Relaxed crystal structures

Cu5Ge2 (Cmcm), relaxed in r2SCAN:
{"group": "Cmcm", "cell": {"a": 3.691, "b": 27.29, "c": 3.683}, "sites": [["Cu", "4c", 0, 0.0323, 0.25], ["Cu", "4c", 0, 0.25, 0.25], ["Cu", "4c", 0, 0.468, 0.25], ["Cu", "4c", 0, 0.5967, 0.25], ["Cu", "4c", 0, 0.8148, 0.25], ["Ge", "4c", 0, 0.6851, 0.25], ["Ge", "4c", 0, 0.9038, 0.25]]}
